Relaxed structures: amorphous Zr39La24Al22Hf15 oxynitride with 31% N

A learned potential made each cell by melting and quenching, and DFT then relaxed it at 0 K.

A cell of the glass, with its volume free (Al9Hf6La10N19O42Zr15), relaxed in r2SCAN+rVV10:
101
Lattice="11.3677 0 0 0 11.3677 0 0 0 11.3677" pbc="T T T"
Hf 9.958 0.658 0.194
La 2.372 5.941 0.347
N 4.325 3.967 0.362
O 1.418 8.259 0.388
O 7.001 1.877 0.805
N 0.469 0.641 0.902
O 4.266 7.268 0.858
O 1.241 3.769 1.03
La 8.149 3.933 1.047
O 8.615 7.938 1.083
O 3.316 10.334 1.145
O 4.119 1.409 1.262
Zr 7.19 9.479 1.447
O 8.868 10.774 1.398
N 9.553 2.135 1.576
La 10.901 8.468 1.867
Al 4.552 11.296 2.136
Zr 0.152 2.513 2.192
Zr 3.359 3.229 2.198
Hf 1.849 11.265 2.398
O 6.519 5.352 2.492
N 6.292 11.003 2.522
Zr 7.928 1.025 2.57
Zr 4.917 6.656 2.644
O 10.374 6.306 2.702
N 3.108 5.402 2.793
N 6.285 8.244 2.822
N 1.802 1.791 3.192
O 7.577 2.952 3.293
O 0.685 9.982 3.27
Al 6.202 3.988 3.571
N 4.681 3.035 3.698
La 8.227 7.014 3.675
N 3.745 10.753 3.721
O 10.821 3.36 3.94
O 9.531 9.053 4.039
O 8.84 0.653 4.337
Hf 5.378 9.494 4.286
Zr 11.094 5.33 4.416
O 1.037 7.092 4.469
N 4.45 7.265 4.701
Zr 2.71 5.926 4.751
Al 8.819 10.391 5.001
O 6.44 4.592 5.189
O 7.127 10.031 5.233
N 9.307 5.412 5.3
La 8.468 2.961 5.55
La 0.322 9.081 5.521
Al 3.466 11.162 5.514
La 1.022 2.33 5.655
Hf 4.709 2.95 5.726
N 1.323 4.634 5.735
N 7.283 7.525 5.936
N 3.321 1.539 6.124
O 6.27 1.856 6.291
Zr 5.595 6.28 6.29
O 2.031 10.434 6.325
N 4.024 4.856 6.449
N 4.759 10.038 6.369
O 9.753 10.349 6.547
O 10.296 2.152 6.73
Zr 8.685 6.401 6.936
O 10.273 7.69 7.114
Hf 6.554 9.245 7.098
O 1.75 6.909 7.561
O 5.241 7.713 7.726
O 7.283 5.148 7.767
La 3.154 8.793 7.819
Al 6.559 1.147 7.92
Zr 2.603 5.013 7.887
O 7.963 2.307 8.049
O 7.502 10.951 7.967
Hf 9.579 9.365 8.348
La 3.096 0.99 8.398
Zr 9.696 1.171 8.368
O 2.159 3.139 8.424
O 9.958 5.304 8.382
O 0.367 9.199 8.393
O 0.529 0.988 8.644
O 7.903 8.223 8.593
Zr 11.352 6.855 8.73
Zr 8.372 4.065 9.124
N 5.252 1.352 9.217
Al 0.495 10.712 9.34
O 3.822 5.502 9.467
N 10.021 10.838 9.731
O 1.027 5.441 9.758
O 10.056 7.849 9.943
O 2.13 10.554 9.903
N 9.712 2.438 10.03
La 0.598 3.127 10.114
O 3.785 8.62 10.083
O 6.608 3.806 10.261
Al 5.217 4.955 10.404
O 6.17 6.452 10.504
Zr 8.13 7.342 10.55
O 8.708 5.432 10.728
Al 5.142 7.85 10.799
O 6.511 8.939 11.025
Zr 5.366 2.171 11.102
Al 2.64 9.423 11.173

A cell of the glass, with its volume free (Al8Hf6La9N19O41Zr16), relaxed in r2SCAN+rVV10:
99
Lattice="11.1012 0 0 0 11.1012 0 0 0 11.1012" pbc="T T T"
O 4.172 0.831 0.265
N 1.502 1.865 0.258
O 8.516 8.853 0.272
N 8.087 3.409 0.363
Zr 9.352 6.897 0.462
O 5.594 8.892 0.483
La 3.487 3.135 0.735
O 10.603 5.196 0.683
La 10.427 2.809 0.948
O 2.819 9.669 0.928
La 3.95 7.159 0.976
Hf 6.743 4.902 1.08
Al 0.83 6.149 1.318
O 5.757 2.981 1.637
Zr 4.593 10.526 1.643
N 6.769 0.162 1.82
Zr 7.206 9.232 1.787
Hf 0.938 9.363 1.825
N 10.976 7.64 1.886
O 7.899 6.584 2.024
O 5.076 5.538 2.248
O 1.927 5.72 2.576
Zr 7.216 2.032 2.843
O 0.2 10.733 3.023
N 3.346 3.108 3.121
O 7.245 4.278 3.149
N 5.421 8.764 3.125
O 0.618 3.332 3.184
O 3.85 0.058 3.402
N 9.146 2.123 3.439
O 2.119 8.532 3.354
O 8.285 9.147 3.478
Al 8.15 5.746 3.551
Hf 5.066 4.098 3.704
La 1.759 1.333 3.766
Al 2.218 4.445 3.764
O 9.789 5.424 3.99
La 0.449 7.094 4.381
O 6.031 1.963 4.461
Zr 10.252 3.405 4.6
Zr 3.678 8.978 4.561
O 3.725 5.215 4.693
Zr 6.849 8.561 4.748
La 9.585 10.91 4.713
O 7.295 6.529 4.895
O 1.153 4.884 5.176
Hf 4.494 0.696 5.364
O 5.751 10.173 5.419
O 11.026 1.627 5.514
O 5.997 4.199 5.657
O 3.059 2.106 5.787
O 11.06 9.041 5.843
N 2.95 10.428 5.918
N 3.674 7.637 6.068
N 8.257 9.344 6.095
Al 4.124 5.881 6.298
O 9.098 4.136 6.413
Zr 6.852 2.553 6.581
O 8.279 1.111 6.65
Hf 7.325 5.514 6.703
Al 1.463 5.005 6.92
N 5.495 1.172 7.093
Zr 1.184 10.274 7.142
Zr 6.994 10.51 7.318
Zr 9.576 8.496 7.365
O 0.817 3.474 7.53
N 3.209 4.756 7.508
O 5.571 6.105 7.474
N 0.335 6.263 7.576
Zr 2.635 2.58 7.657
N 8.616 6.622 7.728
O 5.771 8.967 7.699
Al 9.908 5.252 7.757
La 10.242 1.873 8.038
Zr 3.782 8.719 7.961
N 10.391 10.466 8.109
N 6.94 3.809 8.35
O 1.488 0.973 8.403
N 1.698 8.835 8.395
Al 4.809 0.845 8.79
Zr 4.931 4.506 8.849
O 8.191 9.354 8.757
O 3.659 10.657 8.953
O 9.753 4.099 9.099
O 6.366 0.115 9.243
N 4.158 2.578 9.161
Hf 1.082 7.176 9.262
O 4.095 7.495 9.496
La 6.618 7.815 9.536
Al 8.164 4.327 9.795
O 10.418 7.8 9.87
Zr 9.765 10.125 10.022
O 9.302 0.952 10.318
Zr 2.165 0.206 10.463
N 7.763 5.952 10.586
O 5.049 5.016 10.794
La 6.907 1.499 10.86
O 1.886 6.477 11.033
O 0.45 10.198 11.083

A cell of the glass, with its volume free (Al9Hf6La9N18O42Zr15), relaxed in r2SCAN+rVV10:
99
Lattice="11.0978 0 0 0 11.0978 0 0 0 11.0978" pbc="T T T"
N 10.747 2.755 0.036
Zr 3.002 7.567 0.038
N 8.679 8.535 0.311
N 3.36 9.482 0.346
La 3.994 0.978 0.387
O 8.164 3.096 0.408
Al 9.69 10.047 0.624
La 1.376 4.222 0.697
O 8.717 0.444 0.918
O 5.678 4.329 0.857
O 6.195 0.846 0.955
La 6.68 7.52 1.141
Al 1.161 0.029 1.342
Al 7.207 3.939 1.646
O 2.149 6.748 1.695
N 0.008 9.717 1.743
La 10.52 7.231 1.812
Zr 9.67 2.121 1.973
O 7.88 5.552 2.07
O 2.749 0.313 2.184
O 0.414 1.317 2.375
La 4.116 5.116 2.535
Hf 7.153 0.426 2.691
O 6.833 9.501 2.839
N 4.925 7.353 2.859
N 7.324 2.709 3.02
O 1.905 3.788 2.959
La 2.8 8.96 3.103
O 10.109 3.528 3.24
O 4.124 2.488 3.311
O 9.019 0.519 3.451
O 10.956 5.765 3.719
Hf 2.297 1.611 3.77
Zr 10.651 10.324 3.853
Al 0.522 4.049 4.069
O 5.486 4.749 4.283
Zr 5.925 8.328 4.251
O 10.713 8.333 4.253
N 1.458 10.703 4.304
O 6.023 0.57 4.434
La 8.376 4.833 4.434
Zr 5.748 2.715 4.559
O 2.427 7.377 4.906
O 7.603 7.387 4.933
O 0.889 2.444 5.044
N 4.329 9.343 5.128
Zr 0.509 6.846 5.349
Al 4.739 11.039 5.53
O 1.267 4.845 5.566
N 3.239 1.062 5.72
O 10.296 10.917 5.845
La 3.628 5.131 6.023
O 7.322 2.723 6.089
O 9.787 3.643 6.204
Zr 1.165 0.167 6.335
O 9.861 6.296 6.375
N 4.873 3.195 6.497
La 8.369 0.709 6.648
O 4.743 6.96 6.721
Hf 3.164 8.417 6.691
O 7.541 5.407 6.781
Zr 8.257 7.49 6.821
Hf 0.567 3.4 6.982
O 5.496 0.224 7.114
O 8.158 9.467 7.201
O 1.641 6.906 7.311
Al 9.249 4.825 7.424
Zr 3.785 1.847 7.503
N 1.845 9.78 7.461
Hf 6.502 3.738 7.723
O 2.556 3.679 7.788
N 0.823 1.572 7.891
N 10.816 4.63 8.496
O 9.82 7.694 8.536
N 4.231 8.842 8.584
Al 5.274 10.402 8.621
Zr 5.313 7.052 8.726
O 7.203 7.532 8.732
O 8.183 4.35 8.832
N 4.945 4.938 8.805
O 8.88 1.48 8.944
Zr 0.412 6.617 9.046
O 3.926 0.397 9.175
Al 3.182 4.526 9.176
N 6.035 2.452 9.399
Zr 8.583 9.069 9.402
Zr 2.329 10.002 9.518
O 6.82 10.54 9.538
Zr 10.957 1.232 9.666
O 2.248 5.751 9.935
O 1.383 8.215 9.995
O 10.039 10.418 9.97
Al 5.262 3.834 10.325
Zr 9.603 4.259 10.292
Hf 7.43 1.299 10.357
O 3.483 3.426 10.587
N 1.473 0.452 10.689
O 4.94 6.931 10.777
N 10.721 5.77 11.045

A cell of the glass, with its volume free (Al9Hf6La10N19O42Zr15), relaxed in r2SCAN+rVV10:
101
Lattice="11.0761 0 0 0 11.0761 0 0 0 11.0761" pbc="T T T"
O 8.446 7.047 0.134
O 5.229 4.498 0.462
O 6.069 8.559 0.457
O 7.007 1.799 0.604
N 0.421 5.851 0.669
La 11.019 3.51 0.936
O 4.18 1.535 1.174
O 9.857 1.188 1.328
Al 7.166 7.528 1.406
N 2.5 4.067 1.547
La 0.831 10.562 1.498
N 3.449 6.795 1.719
O 1.209 8.391 1.734
La 5.922 10.92 1.716
Al 1.871 5.776 1.789
La 7.136 3.843 1.927
Al 4.838 5.623 1.906
O 9.222 4.748 2.189
La 10.143 7.016 2.285
O 8.218 8.557 2.377
N 6.448 6.314 2.535
O 3.773 9.714 2.617
Zr 3.482 2.7 2.765
O 2.014 1.301 3.186
O 4.866 4.287 3.176
Zr 9.43 1.246 3.343
N 10.758 2.886 3.291
Zr 2.707 8.028 3.27
O 1.148 6.217 3.43
N 7.507 0.148 3.497
O 10.24 10.432 3.483
N 4.795 1.171 3.927
O 7.961 2.728 3.929
Hf 8.34 9.463 4.133
O 1.53 9.597 4.122
Zr 9.42 4.326 4.242
Al 7.105 6.735 4.281
Zr 3.269 10.94 4.311
N 8.954 6.392 4.379
N 2.695 3.764 4.831
Zr 0.965 2.543 4.854
N 3.194 6.708 4.943
Zr 6.545 1.3 5.042
N 6.78 8.444 5.047
Hf 4.363 5.061 5.074
Al 1.606 5.495 5.068
O 10.411 1.224 5.314
O 0.056 4.513 5.346
O 6.344 5.647 5.524
Hf 0.256 10.431 5.457
O 3.75 9.384 5.579
O 1.995 0.818 5.72
N 9.714 9.122 5.759
O 5.842 3.037 5.919
O 8.575 4.045 6.171
O 7.995 0.421 6.31
La 9.889 6.779 6.505
Zr 5.562 9.12 6.523
Al 6.896 4.295 6.56
Zr 2.61 7.838 6.84
O 5.304 0.382 6.875
N 1.242 6.212 6.864
O 1.269 9.405 6.933
La 3.663 2.317 7.006
O 4.152 4.727 7.061
La 9.397 2.23 7.442
O 0.703 2.965 7.391
Hf 8.869 9.94 7.367
N 4.522 7.728 7.64
O 10.489 11.02 7.796
Al 0.657 4.745 7.88
N 6.903 9.63 8.143
N 6.781 4.474 8.397
Al 6.195 0.215 8.473
Zr 5.025 5.93 8.463
N 10.05 5.34 8.598
O 9.182 8.252 8.611
O 2.12 0.986 8.653
Zr 1.139 10.217 8.911
N 7.45 1.509 8.957
O 2.032 8.316 9.055
Al 1.033 2.392 9.184
O 1.578 4.196 9.33
O 6.64 6.886 9.334
N 4.337 2.77 9.446
Zr 8.27 5.505 9.578
O 10.398 2.061 9.715
Hf 6.366 3.002 9.852
O 3.641 5.979 9.899
Zr 7.501 8.674 9.855
O 5.112 10.962 9.869
La 0.129 7.23 9.991
Zr 3.515 1.008 10.409
O 10.99 9.768 10.386
Zr 8.694 1.079 10.691
Hf 3.212 4.116 10.651
O 1.817 2.228 10.841
O 8.114 3.913 10.753
La 3.71 8.294 10.846
O 2.471 10.355 10.762
O 8.078 10.332 10.897

A cell of the glass, with its volume free (Al8Hf6La9N19O41Zr16), relaxed in r2SCAN+rVV10:
99
Lattice="11.1471 0 0 0 11.1471 0 0 0 11.1471" pbc="T T T"
O 6.786 0.6 0.058
La 8.401 2.481 0.074
Zr 0.329 4.38 0.147
Al 5.087 1.18 0.422
N 1.339 2.345 0.384
N 3.723 10.92 0.507
O 4.837 6.112 0.561
O 2.607 7.347 0.935
O 4.419 2.924 0.962
O 0.302 8.859 0.966
O 9.912 0.976 1.113
O 7.704 5.653 1.08
O 11.097 6.245 1.123
Hf 5.951 4.617 1.316
O 10.064 3.621 1.4
Al 2.733 2.961 1.489
O 1.98 4.569 1.67
O 7.114 3.088 2.087
O 5.392 0.871 2.26
Zr 0.087 2.029 2.286
O 5.408 8.732 2.253
Hf 4.228 7.077 2.357
Hf 1.081 7.519 2.431
La 9.466 9.925 2.4
Zr 4.23 10.346 2.45
La 9.157 5.285 2.923
O 2.23 2.484 3.145
N 5.47 5.519 3.067
O 2.642 8.973 3.118
Al 6.14 2.114 3.195
O 8.711 7.494 3.284
N 0.006 0.468 3.6
O 0.028 8.849 3.581
N 2.734 6.343 3.708
Zr 1.523 4.638 3.759
O 0.107 6.148 3.781
O 10.866 3.382 3.868
N 7.687 9.958 3.877
Zr 6.966 8.118 4.127
O 5.017 3.037 4.276
Hf 1.428 10.308 4.333
N 3.538 0.017 4.354
O 7.229 1.535 4.398
N 4.968 7.52 4.74
Zr 4.526 5.317 4.871
Zr 3.432 2.091 5.076
Al 7.492 11.123 5.183
O 8.565 5.176 5.36
Zr 3.084 7.903 5.403
N 2.501 3.971 5.523
La 10.195 7.707 5.54
La 10.956 1.873 5.637
N 1.243 8.87 5.855
La 7.734 3.098 5.97
Al 4.349 10.816 5.988
O 1.442 0.402 6.069
N 7.585 7.745 6.084
O 8.806 0.635 6.216
O 6.129 10.686 6.292
O 5.924 4.924 6.406
Al 7.438 6.001 6.461
O 3.281 6.321 6.551
O 3.755 9.394 6.8
N 4.259 1.355 6.876
O 9.731 3.235 7.219
O 0.178 5.823 7.171
O 10.183 9.512 7.246
Zr 2.055 4.933 7.408
Zr 1.02 10.047 7.525
La 5.745 8.306 7.716
Al 9.291 10.948 7.717
O 6.893 2.523 8.014
O 1.159 3.096 7.964
Zr 5.826 0.798 8.159
N 7.658 5.431 8.24
Hf 9.774 5.143 8.328
N 10.671 0.681 8.571
Al 10.705 2.497 8.55
Zr 5.795 4.146 8.596
O 7.747 10.811 8.553
N 3.722 4.563 8.844
O 2.351 11.056 8.933
O 5.247 10.264 9.201
N 3.84 7.783 9.309
La 2.798 2.137 9.366
O 1.061 8.977 9.417
N 9.682 6.64 9.748
O 5.024 1.857 9.755
N 10.133 3.688 9.809
O 1.305 5.786 9.934
N 6.839 8.075 9.906
Zr 3.433 9.669 9.955
Zr 3.357 6.226 10.323
Zr 7.71 6.358 10.264
Hf 7.367 9.97 10.327
O 6.566 4.291 10.417
Zr 0.158 7.488 10.535
La 0.213 10.949 10.756
O 9.185 9.822 10.994

A cell of the glass, with its volume free (Al9Hf6La10N19O42Zr15), relaxed in r2SCAN+rVV10:
101
Lattice="11.2933 0 0 0 11.2933 0 0 0 11.2933" pbc="T T T"
Al 1.804 0.38 0.023
N 0.174 10.878 0.049
O 6.991 0.058 0.247
Zr 11.061 5.179 0.193
O 7.395 8.535 0.177
N 4.368 8.33 0.405
O 4.164 2.638 0.519
Hf 2.984 6.703 0.635
Al 5.949 7.618 0.84
La 5.938 4.087 1.014
O 8.814 5.311 0.951
Zr 2.324 2.895 1.08
N 1.707 4.948 1.234
N 9.559 0.882 1.606
O 10.959 3.226 1.668
La 3.693 10.009 1.948
N 1.961 0.744 1.979
O 4.34 5.921 1.971
O 2.126 8.111 2.009
Zr 7.345 0.414 2.188
Zr 11.253 11.12 2.158
O 10.927 6.163 2.291
O 6.624 7.324 2.414
N 7.469 2.568 2.575
O 5.399 0.241 2.803
O 10.755 9.394 2.942
Zr 9.505 2.301 3.108
Zr 0.543 4.511 3.143
O 7.65 9.85 3.095
La 8.617 6.114 3.276
Zr 0.616 7.751 3.259
O 2.197 3.209 3.394
O 4.98 3.666 3.413
Zr 3.625 5.097 3.601
Al 6.527 8.58 3.645
Al 1.906 1.403 3.801
O 4.889 9.178 3.997
N 0.044 1.154 4.142
Al 6.539 3.179 4.057
O 10.021 4.16 4.119
O 1.638 5.899 4.134
O 8.582 0.89 4.337
O 10.187 7.407 4.504
Zr 4.978 11.216 4.839
N 7.448 4.62 4.863
O 7.452 7.663 4.851
La 9.225 9.729 4.891
N 3.094 0.712 5.049
O 1.259 8.441 5.079
O 5.981 1.881 5.263
N 4.459 5.886 5.264
O 6.975 10.508 5.714
Al 9.251 4.128 5.827
Zr 6.364 6.058 5.895
Al 10.96 1.377 5.991
La 3.404 8.003 6.095
Hf 7.667 1.159 6.227
Zr 11.292 7.165 6.237
O 10.691 3.103 6.43
O 9.587 5.734 6.628
N 4.425 10.178 6.666
O 9.602 0.297 6.761
O 8.22 2.994 6.765
La 4.401 3.414 6.768
O 0.957 1.069 7.15
Zr 2.764 0.143 7.189
O 1.646 6.84 7.263
N 6.681 7.756 7.436
N 10.292 8.444 7.371
Hf 6.187 9.839 7.572
N 5.938 4.91 7.706
Zr 8.647 7.249 7.726
O 2.626 4.249 7.852
N 7.135 0.558 8.117
O 3.801 1.539 8.129
N 4.077 7.491 8.431
Al 8.9 0.111 8.5
La 0.722 3.112 8.523
O 2.193 9.957 8.564
Zr 2.544 6.022 8.902
La 8.149 3.587 9.014
Zr 5.783 6.412 9.049
N 8.19 6.092 9.268
O 9.738 1.344 9.396
O 8.713 9.877 9.408
N 5.634 9.902 9.555
O 0.827 5.243 9.742
La 0.124 9.053 9.679
Hf 3.739 9.083 9.766
La 5.227 1.117 10.069
O 2.047 7.707 10.339
O 6.578 2.988 10.419
O 10.172 3.636 10.407
O 3.88 5.583 10.41
Al 7.245 9.961 10.469
N 1.306 2.084 10.765
O 10.445 7.166 10.931
O 3.319 10.891 10.961
Hf 8.467 6.833 11.074
Hf 10.522 1.724 11.191
O 6.366 6.201 11.158
